Relaxed point defects in WNiPt (Imm2)

Each is one defect in a periodic cell, named by the atoms that it adds and removes. Nearby atoms may have rearranged, and its site needn't be the most stable one. Unless it was free, the lattice is the bulk crystal's, which may come from another functional.

One Ni vacancy (Ni15Pt16W16), relaxed in r2SCAN:
47
Lattice="-5.4485 7.5424 0 -5.4485 -7.5424 0 5.4485 0 8.0227" pbc="T T T"
Pt -4.093 -5.687 1.374
Pt -6.811 -1.891 1.355
Pt -4.086 -1.891 1.355
Pt -1.355 -1.855 1.374
Pt -6.811 1.891 1.355
Pt -4.086 1.891 1.355
Pt -1.355 1.855 1.374
Pt -4.093 5.687 1.374
Ni -5.448 -3.784 2.704
Ni -2.724 -3.771 2.713
Ni -8.162 0 2.705
Ni -5.448 0 2.708
Ni -2.735 0 2.705
Ni -5.448 3.784 2.704
Ni -2.724 3.771 2.713
W -4.084 -5.664 3.972
W -6.798 -1.888 3.977
W -4.099 -1.888 3.977
W -1.365 -1.878 3.972
W -6.798 1.888 3.977
W -4.099 1.888 3.977
W -1.365 1.878 3.972
W -4.084 5.664 3.972
Pt 0 0 5.318
Pt -2.724 -3.771 5.357
Pt 0 -3.761 5.362
Pt -5.448 0 5.381
Pt -2.722 0 5.358
Pt 2.722 0 5.358
Pt -2.724 3.771 5.357
Pt 0 3.761 5.362
Ni -1.367 -5.653 6.724
Ni -4.082 -1.89 6.724
Ni -1.358 -1.884 6.723
Ni 1.358 -1.884 6.723
Ni -4.082 1.89 6.724
Ni -1.358 1.884 6.723
Ni 1.358 1.884 6.723
Ni -1.367 5.653 6.724
W -2.724 -3.771 7.997
W 0 -3.783 7.989
W -5.448 0 7.98
W -2.73 0 7.993
W 0 0 7.983
W 2.73 0 7.993
W -2.724 3.771 7.997
W 0 3.783 7.989
